Relaxed crystal structures

CrB2 (R-3m), no spin, relaxed in r2SCAN:
{"group": "R-3m", "cell": {"a": 2.904, "c": 19.081}, "sites": [["Cr", "6c", 0, 0, 0.0739], ["B", "6c", 0, 0, 0.1832], ["B", "6c", 0, 0, 0.333]]}

Mo2B4C (P63/mmc), relaxed in r2SCAN:
{"group": "P6_3/mmc", "cell": {"a": 2.935, "c": 16.578}, "sites": [["Mo", "4f", "1/3", "2/3", 0.1647], ["B", "4f", "1/3", "2/3", 0.0308], ["B", "4f", "1/3", "2/3", 0.9269], ["C", "2d", "1/3", "2/3", 0.75]]}
